Relaxed structures from a DFT study of these cases:
- the reaction O-H* + butanal → O-(butanal·H)* on amorphous Al2O3 with 7.2 OH per nm²
- the reaction butanal → C4H7O* + H* (as an enolate) on amorphous Al2O3 with 7.2 OH per nm²
- the reaction butanal → butanal* (bound by its C and its O) on amorphous Al2O3 with 7.2 OH per nm²
- butanal adsorbed on amorphous Al2O3 with 7.2 OH per nm²

They can include metastable forms and reference structures, such as a clean host or a free molecule. Learned potentials proposed many of the starting structures, and made any amorphous part.

A slab (Al36C4H22O62), relaxed in r2SCAN+rVV10 with the first 52 atoms held:
124
Lattice="10.3634 0 0 -0.0736 10.699 0 0 0 32.5" pbc="T T F"
H 0.559 4.656 6
H 9.607 0.713 6.198
H 5.632 10.403 6.731
O 0.467 5.129 6.828
O 9.748 10.666 6.761
H 9.216 6.821 7.071
O 5.081 10.394 7.52
H 5.85 3.325 7.611
H 1.074 0.032 7.696
O 8.667 6.339 7.703
O 9.895 2.857 7.856
O 7.309 9.059 7.923
O 7.394 1.112 8.008
O 5.21 2.731 8.013
O 2.407 3.369 8.13
Al 9.449 4.684 8.081
Al 1.776 5.05 8.104
O 2.843 6.349 8.106
Al 8.641 10.293 8.097
O 1.708 0.529 8.281
Al 1.059 2.227 8.485
Al 5.694 1.061 8.626
O 7.882 4.029 8.639
O 9.609 8.793 8.656
Al 8.473 2.212 8.85
Al 5.698 9.097 8.78
Al 8.071 7.672 8.858
O 3.776 9.044 9.201
Al 3.864 3.176 9.336
O 0.419 4.942 9.326
O 9.387 0.712 9.424
Al 3.141 7.388 9.432
O 4.031 1.361 9.509
O 6.329 7.542 9.528
Al 2.936 10.63 9.5
O 5.972 10.427 9.972
Al 6.879 4.149 10.114
O 0.801 2.328 10.245
O 5.134 4.168 10.174
Al 10.305 8.272 10.16
O 1.593 7.613 10.329
O 9.011 7.104 10.36
O 7.605 2.534 10.503
O 2.728 4.054 10.619
Al 0.226 0.58 10.739
O 4.096 6.629 10.674
Al 0.954 4.024 10.782
O 1.936 10.629 10.955
O 7.274 5.504 11.122
Al 5.875 6.843 11.183
O 9.971 9.604 11.252
Al 4.009 4.947 11.604
Al 5.886 10.116 11.642
Al 8.886 5.933 11.726
O 10.065 4.552 11.96
Al 8.018 1.813 12.087
Al 1.997 7.277 12.075
O 9.738 1.313 12.209
O 6.367 8.447 12.204
O 4.386 10.548 12.5
O 6.876 0.556 12.584
O 2.482 5.652 12.564
O 5.234 5.975 12.616
O 0.289 7.44 12.667
Al 2.551 10.398 12.681
O 4.505 3.583 12.783
Al 10.102 9.142 12.901
O 2.762 8.531 13.055
O 7.642 3.112 13.184
O 2.306 1.442 13.307
O 8.625 5.94 13.538
O 0.899 10.238 13.521
Al 0.386 1.224 13.721
Al 3.522 2.549 13.789
Al 6.032 3.346 13.777
Al 9.662 4.355 13.841
Al 7.077 8.485 13.885
Al 5.369 0.23 14.034
O 8.822 8.63 13.955
Al 2.262 5.398 14.293
Al 5.166 6.138 14.32
O 0.22 2.888 14.39
Al 9.96 7.036 14.432
O 5.075 1.912 14.496
O 0.564 5.509 14.553
H 1.604 3.34 14.782
O 2.579 3.709 14.789
O 6.62 9.977 14.793
O 6.023 4.699 14.902
O 3.515 6.543 14.879
O 6.496 7.149 14.853
Al 2.867 8.334 14.917
O 3.896 9.989 14.908
O 9.449 0.827 14.961
O 1.023 8.039 15.153
Al 7.618 5.64 15.327
O 8.654 4.155 15.374
Al 8.037 10.648 15.666
Al 9.239 2.505 15.774
H 3.924 10.028 15.881
O 8.949 6.815 15.951
H 0.93 8.192 16.103
O 7.617 1.595 16.275
H 8.655 7.665 16.343
O 3.021 8.557 16.697
H 6.86 1.907 16.771
O 8.417 9.441 16.861
O 7.038 5.398 17.218
H 3.338 7.813 17.208
O 9.997 2.523 17.345
H 0.515 2.886 17.426
H 5.465 3.388 17.452
H 9.079 9.688 17.51
H 8.924 4.956 17.761
C 7.854 4.926 18.005
C 5.349 3.067 18.491
H 5.818 2.087 18.627
H 4.281 2.938 18.671
H 7.997 3.312 19.275
C 7.45 4.267 19.265
H 5.454 5.053 19.322
C 5.95 4.087 19.454
H 7.911 4.844 20.079
H 5.764 3.774 20.484

A slab (Al36C4H22O62), relaxed in r2SCAN+rVV10 with the first 52 atoms held:
124
Lattice="10.3634 0 0 -0.0736 10.699 0 0 0 32.5" pbc="T T F"
H 0.559 4.656 6
H 9.607 0.713 6.198
H 5.632 10.403 6.731
O 0.467 5.129 6.828
O 9.748 10.666 6.761
H 9.216 6.821 7.071
O 5.081 10.394 7.52
H 5.85 3.325 7.611
H 1.074 0.032 7.696
O 8.667 6.339 7.703
O 9.895 2.857 7.856
O 7.309 9.059 7.923
O 7.394 1.112 8.008
O 5.21 2.731 8.013
O 2.407 3.369 8.13
Al 9.449 4.684 8.081
Al 1.776 5.05 8.104
O 2.843 6.349 8.106
Al 8.641 10.293 8.097
O 1.708 0.529 8.281
Al 1.059 2.227 8.485
Al 5.694 1.061 8.626
O 7.882 4.029 8.639
O 9.609 8.793 8.656
Al 8.473 2.212 8.85
Al 5.698 9.097 8.78
Al 8.071 7.672 8.858
O 3.776 9.044 9.201
Al 3.864 3.176 9.336
O 0.419 4.942 9.326
O 9.387 0.712 9.424
Al 3.141 7.388 9.432
O 4.031 1.361 9.509
O 6.329 7.542 9.528
Al 2.936 10.63 9.5
O 5.972 10.427 9.972
Al 6.879 4.149 10.114
O 0.801 2.328 10.245
O 5.134 4.168 10.174
Al 10.305 8.272 10.16
O 1.593 7.613 10.329
O 9.011 7.104 10.36
O 7.605 2.534 10.503
O 2.728 4.054 10.619
Al 0.226 0.58 10.739
O 4.096 6.629 10.674
Al 0.954 4.024 10.782
O 1.936 10.629 10.955
O 7.274 5.504 11.122
Al 5.875 6.843 11.183
O 9.971 9.604 11.252
Al 4.009 4.947 11.604
Al 5.9 10.118 11.641
Al 8.888 5.944 11.723
O 10.044 4.545 11.952
Al 8.034 1.819 12.084
Al 1.985 7.258 12.078
O 9.754 1.317 12.22
O 6.383 8.446 12.198
O 4.396 10.526 12.496
O 6.887 0.569 12.577
O 2.479 5.644 12.568
O 5.229 5.976 12.612
O 0.255 7.41 12.642
O 4.53 3.548 12.746
Al 2.561 10.39 12.685
Al 10.102 9.115 12.895
O 2.735 8.526 13.057
O 7.694 3.123 13.199
O 2.321 1.42 13.339
O 8.596 5.935 13.542
O 0.888 10.217 13.536
Al 0.415 1.202 13.718
Al 6.04 3.337 13.748
Al 3.511 2.59 13.832
Al 9.597 4.36 13.816
Al 7.069 8.477 13.882
Al 5.364 0.233 14.027
O 8.818 8.638 13.97
O 0.278 2.917 14.336
Al 2.264 5.342 14.308
Al 5.142 6.132 14.311
Al 9.941 7.008 14.436
O 5.097 1.909 14.496
O 0.546 5.498 14.528
H 1.202 3.256 14.655
O 2.643 3.736 14.802
O 6.628 9.984 14.781
O 6.037 4.697 14.865
O 3.493 6.566 14.878
O 6.462 7.16 14.856
Al 2.841 8.327 14.927
O 3.902 9.967 14.901
O 9.454 0.895 14.966
O 0.968 8.047 15.154
O 8.66 4.133 15.407
Al 7.601 5.611 15.368
Al 8.053 10.648 15.632
H 0.657 8.679 15.813
Al 9.199 2.505 15.878
H 3.841 10.127 15.856
O 8.924 6.788 15.951
O 7.63 1.552 16.351
H 8.682 7.642 16.36
O 3.008 8.617 16.699
H 6.831 1.872 16.768
O 8.486 9.435 16.816
O 6.759 5.595 17.149
O 10.198 2.462 17.279
H 4.412 4.674 17.314
H 2.393 8.156 17.27
H 0.246 3.279 17.562
H 6.696 7.572 17.552
H 8.938 9.744 17.603
H 2.234 5.783 17.728
C 6.221 6.581 17.651
H 4.32 7.248 17.66
C 4.233 5.152 18.28
C 4.896 6.521 18.277
C 2.733 5.234 18.531
H 2.297 4.235 18.567
H 4.709 4.515 19.031
H 4.925 7.009 19.26
H 2.504 5.734 19.476

A slab (Al36C4H22O62), relaxed in r2SCAN+rVV10 with the first 52 atoms held:
124
Lattice="10.3634 0 0 -0.0736 10.699 0 0 0 32.5" pbc="T T F"
H 0.559 4.656 6
H 9.607 0.713 6.198
H 5.632 10.403 6.731
O 0.467 5.129 6.828
O 9.748 10.666 6.761
H 9.216 6.821 7.071
O 5.081 10.394 7.52
H 5.85 3.325 7.611
H 1.074 0.032 7.696
O 8.667 6.339 7.703
O 9.895 2.857 7.856
O 7.309 9.059 7.923
O 7.394 1.112 8.008
O 5.21 2.731 8.013
O 2.407 3.369 8.13
Al 9.449 4.684 8.081
Al 1.776 5.05 8.104
O 2.843 6.349 8.106
Al 8.641 10.293 8.097
O 1.708 0.529 8.281
Al 1.059 2.227 8.485
Al 5.694 1.061 8.626
O 7.882 4.029 8.639
O 9.609 8.793 8.656
Al 8.473 2.212 8.85
Al 5.698 9.097 8.78
Al 8.071 7.672 8.858
O 3.776 9.044 9.201
Al 3.864 3.176 9.336
O 0.419 4.942 9.326
O 9.387 0.712 9.424
Al 3.141 7.388 9.432
O 4.031 1.361 9.509
O 6.329 7.542 9.528
Al 2.936 10.63 9.5
O 5.972 10.427 9.972
Al 6.879 4.149 10.114
O 0.801 2.328 10.245
O 5.134 4.168 10.174
Al 10.305 8.272 10.16
O 1.593 7.613 10.329
O 9.011 7.104 10.36
O 7.605 2.534 10.503
O 2.728 4.054 10.619
Al 0.226 0.58 10.739
O 4.096 6.629 10.674
Al 0.954 4.024 10.782
O 1.936 10.629 10.955
O 7.274 5.504 11.122
Al 5.875 6.843 11.183
O 9.971 9.604 11.252
Al 4.009 4.947 11.604
Al 5.886 10.123 11.644
Al 8.894 5.934 11.7
O 10.052 4.548 11.947
Al 8.019 1.816 12.085
Al 1.989 7.267 12.086
O 9.743 1.319 12.216
O 6.375 8.447 12.191
O 4.388 10.529 12.51
O 6.89 0.557 12.569
O 2.478 5.648 12.57
O 5.234 5.971 12.621
O 0.265 7.413 12.66
Al 2.55 10.391 12.684
O 4.52 3.564 12.754
Al 10.096 9.116 12.897
O 2.727 8.535 13.073
O 7.646 3.127 13.177
O 2.322 1.41 13.344
O 8.612 5.919 13.513
O 0.873 10.222 13.535
Al 0.397 1.202 13.72
Al 3.504 2.585 13.822
Al 6.018 3.333 13.764
Al 9.665 4.349 13.805
Al 7.067 8.5 13.871
O 8.82 8.609 13.967
Al 5.354 0.225 14.053
O 0.317 2.922 14.284
Al 2.269 5.347 14.312
Al 5.125 6.143 14.324
O 5.083 1.911 14.48
O 0.548 5.503 14.537
Al 9.96 7.029 14.462
H 1.23 3.246 14.635
O 2.659 3.741 14.804
O 6.489 7.141 14.807
O 6.644 9.99 14.772
O 6.043 4.711 14.908
O 3.489 6.568 14.88
O 3.953 9.923 14.935
O 9.426 0.931 14.968
Al 2.848 8.334 14.954
Al 7.639 5.624 15.091
O 0.975 8.043 15.179
O 8.645 4.125 15.348
Al 8.055 10.639 15.662
Al 9.107 2.5 15.903
O 8.854 6.725 15.945
H 4.079 9.966 15.9
H 0.775 8.438 16.037
H 8.58 7.577 16.345
O 7.594 1.517 16.396
O 2.998 8.594 16.721
H 6.749 1.662 16.848
H 4.677 3.595 16.795
O 8.552 9.379 16.758
O 10.193 2.548 17.243
O 5.038 0.888 17.345
H 2.433 2.529 17.277
H 2.915 7.83 17.293
H 2.69 5.042 17.35
H 0.025 3.409 17.612
C 3.885 1.099 17.678
H 8.743 9.612 17.668
H 3.189 0.24 17.767
C 4.249 3.613 17.8
C 3.303 2.437 17.949
H 4.21 5.785 17.859
C 3.539 4.941 18.032
H 5.086 3.506 18.498
H 2.84 2.39 18.946
H 3.159 5.016 19.055

A slab (Al36C4H22O62), relaxed in r2SCAN+rVV10 with the first 52 atoms held:
124
Lattice="10.3634 0 0 -0.0736 10.699 0 0 0 32.5" pbc="T T F"
H 0.559 4.656 6
H 9.607 0.713 6.198
H 5.632 10.403 6.731
O 0.467 5.129 6.828
O 9.748 10.666 6.761
H 9.216 6.821 7.071
O 5.081 10.394 7.52
H 5.85 3.325 7.611
H 1.074 0.032 7.696
O 8.667 6.339 7.703
O 9.895 2.857 7.856
O 7.309 9.059 7.923
O 7.394 1.112 8.008
O 5.21 2.731 8.013
O 2.407 3.369 8.13
Al 9.449 4.684 8.081
Al 1.776 5.05 8.104
O 2.843 6.349 8.106
Al 8.641 10.293 8.097
O 1.708 0.529 8.281
Al 1.059 2.227 8.485
Al 5.694 1.061 8.626
O 7.882 4.029 8.639
O 9.609 8.793 8.656
Al 8.473 2.212 8.85
Al 5.698 9.097 8.78
Al 8.071 7.672 8.858
O 3.776 9.044 9.201
Al 3.864 3.176 9.336
O 0.419 4.942 9.326
O 9.387 0.712 9.424
Al 3.141 7.388 9.432
O 4.031 1.361 9.509
O 6.329 7.542 9.528
Al 2.936 10.63 9.5
O 5.972 10.427 9.972
Al 6.879 4.149 10.114
O 0.801 2.328 10.245
O 5.134 4.168 10.174
Al 10.305 8.272 10.16
O 1.593 7.613 10.329
O 9.011 7.104 10.36
O 7.605 2.534 10.503
O 2.728 4.054 10.619
Al 0.226 0.58 10.739
O 4.096 6.629 10.674
Al 0.954 4.024 10.782
O 1.936 10.629 10.955
O 7.274 5.504 11.122
Al 5.875 6.843 11.183
O 9.971 9.604 11.252
Al 4.009 4.947 11.604
Al 5.889 10.116 11.642
Al 8.886 5.934 11.725
O 10.063 4.555 11.956
Al 8.02 1.815 12.086
Al 1.999 7.276 12.075
O 9.735 1.301 12.218
O 6.372 8.447 12.202
O 4.389 10.549 12.498
O 6.876 0.56 12.583
O 2.485 5.652 12.567
O 5.236 5.974 12.616
O 0.292 7.443 12.668
Al 2.555 10.396 12.68
O 4.505 3.582 12.782
Al 10.104 9.143 12.9
O 2.768 8.53 13.054
O 7.647 3.115 13.183
O 2.312 1.438 13.315
O 8.625 5.945 13.537
O 0.905 10.235 13.519
Al 0.395 1.222 13.728
Al 3.525 2.55 13.793
Al 6.036 3.35 13.771
Al 9.664 4.359 13.838
Al 7.081 8.485 13.883
Al 5.375 0.232 14.03
O 8.826 8.638 13.957
Al 2.263 5.4 14.298
Al 5.17 6.139 14.32
O 0.205 2.888 14.366
Al 9.966 7.038 14.432
O 5.081 1.914 14.498
O 0.565 5.511 14.547
H 1.627 3.347 14.825
O 2.589 3.712 14.796
O 6.628 9.98 14.784
O 6.028 4.699 14.9
O 3.52 6.545 14.88
O 6.499 7.151 14.852
Al 2.874 8.335 14.916
O 3.907 9.986 14.908
O 9.507 0.811 15.025
O 1.031 8.037 15.157
Al 7.624 5.644 15.33
O 8.66 4.163 15.382
Al 8.041 10.653 15.66
Al 9.259 2.52 15.77
O 8.953 6.823 15.949
H 3.938 10.022 15.88
H 0.954 8.147 16.113
O 7.606 1.606 16.228
H 8.647 7.669 16.336
H 6.793 1.94 16.608
O 3.023 8.556 16.699
O 8.373 9.444 16.871
O 7.027 5.417 17.206
H 3.368 7.818 17.201
O 10.048 2.673 17.317
H 5.39 3.467 17.342
H 9.042 9.645 17.526
H 0.206 1.951 17.664
H 8.878 4.86 17.783
C 7.802 4.893 18.004
C 5.213 3.141 18.37
H 5.636 2.142 18.513
H 4.133 3.059 18.497
C 7.325 4.249 19.247
H 5.361 5.111 19.231
H 7.833 3.275 19.28
C 5.812 4.126 19.371
H 7.773 4.811 20.079
H 5.571 3.81 20.389

A slab (Al36C4H22O62), relaxed in r2SCAN+rVV10 with the first 52 atoms held:
124
Lattice="10.3634 0 0 -0.0736 10.699 0 0 0 32.5" pbc="T T F"
H 0.559 4.656 6
H 9.607 0.713 6.198
H 5.632 10.403 6.731
O 0.467 5.129 6.828
O 9.748 10.666 6.761
H 9.216 6.821 7.071
O 5.081 10.394 7.52
H 5.85 3.325 7.611
H 1.074 0.032 7.696
O 8.667 6.339 7.703
O 9.895 2.857 7.856
O 7.309 9.059 7.923
O 7.394 1.112 8.008
O 5.21 2.731 8.013
O 2.407 3.369 8.13
Al 9.449 4.684 8.081
Al 1.776 5.05 8.104
O 2.843 6.349 8.106
Al 8.641 10.293 8.097
O 1.708 0.529 8.281
Al 1.059 2.227 8.485
Al 5.694 1.061 8.626
O 7.882 4.029 8.639
O 9.609 8.793 8.656
Al 8.473 2.212 8.85
Al 5.698 9.097 8.78
Al 8.071 7.672 8.858
O 3.776 9.044 9.201
Al 3.864 3.176 9.336
O 0.419 4.942 9.326
O 9.387 0.712 9.424
Al 3.141 7.388 9.432
O 4.031 1.361 9.509
O 6.329 7.542 9.528
Al 2.936 10.63 9.5
O 5.972 10.427 9.972
Al 6.879 4.149 10.114
O 0.801 2.328 10.245
O 5.134 4.168 10.174
Al 10.305 8.272 10.16
O 1.593 7.613 10.329
O 9.011 7.104 10.36
O 7.605 2.534 10.503
O 2.728 4.054 10.619
Al 0.226 0.58 10.739
O 4.096 6.629 10.674
Al 0.954 4.024 10.782
O 1.936 10.629 10.955
O 7.274 5.504 11.122
Al 5.875 6.843 11.183
O 9.971 9.604 11.252
Al 4.009 4.947 11.604
Al 5.897 10.128 11.645
Al 8.89 5.937 11.698
O 10.045 4.547 11.945
Al 8.03 1.815 12.085
Al 1.984 7.266 12.082
O 9.755 1.32 12.22
O 6.369 8.446 12.189
O 4.391 10.528 12.501
O 6.906 0.556 12.571
O 2.473 5.648 12.57
O 5.233 5.969 12.62
O 0.262 7.422 12.668
Al 2.551 10.39 12.696
O 4.529 3.56 12.752
Al 10.083 9.126 12.898
O 2.737 8.524 13.063
O 7.657 3.131 13.18
O 2.298 1.434 13.299
O 8.596 5.925 13.509
O 0.882 10.208 13.543
Al 0.407 1.185 13.733
Al 3.494 2.583 13.8
Al 6.022 3.326 13.774
Al 9.627 4.348 13.792
Al 7.05 8.498 13.87
O 8.801 8.617 13.958
Al 5.304 0.224 14.059
O 0.266 2.908 14.322
Al 2.252 5.362 14.313
Al 5.122 6.132 14.323
O 5.066 1.911 14.491
O 0.528 5.487 14.522
Al 9.953 7.027 14.457
H 1.182 3.249 14.621
O 2.647 3.745 14.78
O 6.478 7.139 14.812
O 6.579 9.979 14.78
O 9.382 0.906 14.925
O 6.042 4.706 14.913
O 3.49 6.565 14.882
Al 2.829 8.333 14.934
O 3.794 10.033 14.893
Al 7.633 5.626 15.101
O 0.979 8.016 15.183
O 8.641 4.131 15.354
Al 8.005 10.655 15.642
Al 9.153 2.5 15.85
H 3.685 10.213 15.844
O 8.848 6.741 15.941
H 0.926 8.159 16.139
O 7.566 1.577 16.315
H 2.17 2.657 16.269
H 8.555 7.589 16.335
O 1.82 1.811 16.597
O 2.935 8.573 16.705
O 8.41 9.422 16.794
H 6.881 1.821 16.938
H 2.449 4.507 17.233
H 3.361 7.906 17.24
O 10.068 2.516 17.296
H 0.741 4.778 17.547
H 8.996 9.639 17.521
C 0.954 2.09 17.701
C 1.69 4.518 18.025
H 0.872 1.122 18.218
C 1.563 3.127 18.643
H 2.1 6.574 18.599
H 2.538 2.765 18.988
C 2.062 5.58 19.051
H 0.909 3.185 19.518
H 3.037 5.376 19.504
H 1.327 5.616 19.858

A slab (Al36C4H22O62), relaxed in r2SCAN+rVV10 with the first 52 atoms held:
124
Lattice="10.3634 0 0 -0.0736 10.699 0 0 0 32.5" pbc="T T F"
H 0.559 4.656 6
H 9.607 0.713 6.198
H 5.632 10.403 6.731
O 0.467 5.129 6.828
O 9.748 10.666 6.761
H 9.216 6.821 7.071
O 5.081 10.394 7.52
H 5.85 3.325 7.611
H 1.074 0.032 7.696
O 8.667 6.339 7.703
O 9.895 2.857 7.856
O 7.309 9.059 7.923
O 7.394 1.112 8.008
O 5.21 2.731 8.013
O 2.407 3.369 8.13
Al 9.449 4.684 8.081
Al 1.776 5.05 8.104
O 2.843 6.349 8.106
Al 8.641 10.293 8.097
O 1.708 0.529 8.281
Al 1.059 2.227 8.485
Al 5.694 1.061 8.626
O 7.882 4.029 8.639
O 9.609 8.793 8.656
Al 8.473 2.212 8.85
Al 5.698 9.097 8.78
Al 8.071 7.672 8.858
O 3.776 9.044 9.201
Al 3.864 3.176 9.336
O 0.419 4.942 9.326
O 9.387 0.712 9.424
Al 3.141 7.388 9.432
O 4.031 1.361 9.509
O 6.329 7.542 9.528
Al 2.936 10.63 9.5
O 5.972 10.427 9.972
Al 6.879 4.149 10.114
O 0.801 2.328 10.245
O 5.134 4.168 10.174
Al 10.305 8.272 10.16
O 1.593 7.613 10.329
O 9.011 7.104 10.36
O 7.605 2.534 10.503
O 2.728 4.054 10.619
Al 0.226 0.58 10.739
O 4.096 6.629 10.674
Al 0.954 4.024 10.782
O 1.936 10.629 10.955
O 7.274 5.504 11.122
Al 5.875 6.843 11.183
O 9.971 9.604 11.252
Al 4.009 4.947 11.604
Al 5.886 10.122 11.642
Al 8.891 5.934 11.702
O 10.052 4.55 11.947
Al 8.015 1.817 12.089
Al 1.99 7.266 12.082
O 9.739 1.316 12.216
O 6.374 8.451 12.196
O 4.386 10.534 12.499
O 6.881 0.56 12.576
O 2.48 5.649 12.57
O 5.234 5.973 12.619
O 0.272 7.422 12.667
Al 2.551 10.394 12.687
O 4.526 3.563 12.759
Al 10.091 9.122 12.896
O 2.736 8.531 13.061
O 7.644 3.124 13.186
O 2.312 1.419 13.331
O 8.611 5.923 13.514
O 0.878 10.218 13.534
Al 0.392 1.195 13.721
Al 3.497 2.589 13.816
Al 6.018 3.332 13.785
Al 9.663 4.355 13.806
Al 7.067 8.51 13.879
Al 5.348 0.235 14.038
O 8.818 8.606 13.958
O 0.305 2.917 14.294
Al 2.269 5.354 14.313
Al 5.134 6.141 14.322
O 5.069 1.911 14.497
O 0.547 5.504 14.533
Al 9.962 7.036 14.46
H 1.221 3.244 14.636
O 2.65 3.743 14.796
O 6.49 7.147 14.813
O 6.622 9.998 14.786
O 6.049 4.717 14.912
O 3.499 6.567 14.882
Al 2.849 8.33 14.926
O 3.896 9.977 14.905
O 9.42 0.918 14.961
Al 7.644 5.628 15.103
O 0.997 8.031 15.185
O 8.658 4.138 15.353
Al 8.022 10.68 15.683
Al 9.131 2.505 15.886
O 8.86 6.742 15.947
H 3.917 10.003 15.88
H 0.896 8.243 16.123
H 8.571 7.592 16.342
O 7.593 1.576 16.369
O 3.006 8.596 16.701
O 8.449 9.415 16.796
H 6.843 1.904 16.915
H 2.484 2.681 17.089
H 3.897 4.807 17.137
O 10.217 2.502 17.224
H 1.394 4.975 17.172
H 3.303 7.862 17.239
H 4.313 1.109 17.505
O 5.542 2.7 17.641
H 8.949 9.649 17.579
C 4.433 2.202 17.665
H 0.004 3.322 17.693
C 3.176 2.952 17.899
C 3.333 4.458 18.006
C 1.985 5.164 18.074
H 2.096 6.245 18.174
H 2.701 2.514 18.79
H 3.938 4.703 18.884
H 1.402 4.821 18.934

A slab (Al36C4H22O62), relaxed in r2SCAN+rVV10 with the first 52 atoms held:
124
Lattice="10.3634 0 0 -0.0736 10.699 0 0 0 32.5" pbc="T T F"
H 0.559 4.656 6
H 9.607 0.713 6.198
H 5.632 10.403 6.731
O 0.467 5.129 6.828
O 9.748 10.666 6.761
H 9.216 6.821 7.071
O 5.081 10.394 7.52
H 5.85 3.325 7.611
H 1.074 0.032 7.696
O 8.667 6.339 7.703
O 9.895 2.857 7.856
O 7.309 9.059 7.923
O 7.394 1.112 8.008
O 5.21 2.731 8.013
O 2.407 3.369 8.13
Al 9.449 4.684 8.081
Al 1.776 5.05 8.104
O 2.843 6.349 8.106
Al 8.641 10.293 8.097
O 1.708 0.529 8.281
Al 1.059 2.227 8.485
Al 5.694 1.061 8.626
O 7.882 4.029 8.639
O 9.609 8.793 8.656
Al 8.473 2.212 8.85
Al 5.698 9.097 8.78
Al 8.071 7.672 8.858
O 3.776 9.044 9.201
Al 3.864 3.176 9.336
O 0.419 4.942 9.326
O 9.387 0.712 9.424
Al 3.141 7.388 9.432
O 4.031 1.361 9.509
O 6.329 7.542 9.528
Al 2.936 10.63 9.5
O 5.972 10.427 9.972
Al 6.879 4.149 10.114
O 0.801 2.328 10.245
O 5.134 4.168 10.174
Al 10.305 8.272 10.16
O 1.593 7.613 10.329
O 9.011 7.104 10.36
O 7.605 2.534 10.503
O 2.728 4.054 10.619
Al 0.226 0.58 10.739
O 4.096 6.629 10.674
Al 0.954 4.024 10.782
O 1.936 10.629 10.955
O 7.274 5.504 11.122
Al 5.875 6.843 11.183
O 9.971 9.604 11.252
Al 4.009 4.947 11.604
Al 5.888 10.119 11.645
Al 8.881 5.946 11.726
O 10.053 4.56 11.959
Al 8.009 1.822 12.091
Al 2.002 7.284 12.081
O 9.736 1.336 12.199
O 6.364 8.435 12.202
O 4.39 10.533 12.503
O 6.893 0.546 12.582
O 2.49 5.665 12.565
O 5.259 5.925 12.632
O 4.486 3.519 12.705
O 0.294 7.458 12.673
Al 2.551 10.399 12.681
Al 10.098 9.149 12.897
O 2.754 8.548 13.056
O 7.586 3.126 13.18
O 2.284 1.437 13.291
O 8.653 5.985 13.548
O 0.883 10.241 13.531
Al 0.397 1.225 13.689
Al 5.955 3.282 13.715
Al 3.469 2.579 13.799
Al 9.657 4.42 13.828
Al 7.086 8.472 13.874
O 8.825 8.672 13.972
Al 5.345 0.209 14.053
O 0.277 2.937 14.332
Al 2.283 5.368 14.305
Al 5.141 6.163 14.326
Al 10.006 7.067 14.439
O 5.04 1.888 14.477
H 1.221 3.27 14.639
O 0.572 5.527 14.552
O 2.613 3.738 14.761
O 6.546 7.085 14.804
O 6.624 9.961 14.793
O 9.389 0.937 14.883
O 3.508 6.593 14.862
Al 2.863 8.349 14.932
O 3.885 9.989 14.919
O 5.722 4.574 14.978
O 1.031 8.078 15.165
O 8.639 4.153 15.34
Al 7.751 5.744 15.495
Al 8.081 10.621 15.623
Al 9.182 2.514 15.843
H 3.894 10.035 15.895
O 9.04 6.886 16
H 0.932 8.223 16.115
O 7.652 1.507 16.414
H 8.784 7.752 16.404
C 5.898 4.382 16.545
H 6.332 3.376 16.563
H 3.891 3.679 16.746
O 3.02 8.582 16.708
O 8.553 9.429 16.798
O 6.729 5.36 16.91
H 4.105 5.399 17.081
C 4.552 4.408 17.217
H 7.306 1.587 17.305
O 10.151 2.475 17.26
H 3.341 7.871 17.261
H 0.237 3.263 17.564
H 9.076 9.711 17.551
C 4.699 4.109 18.707
H 5.206 3.145 18.834
H 2.708 3.291 18.975
H 5.345 4.862 19.163
H 2.825 5.021 19.3
C 3.346 4.066 19.404
H 3.452 3.861 20.47
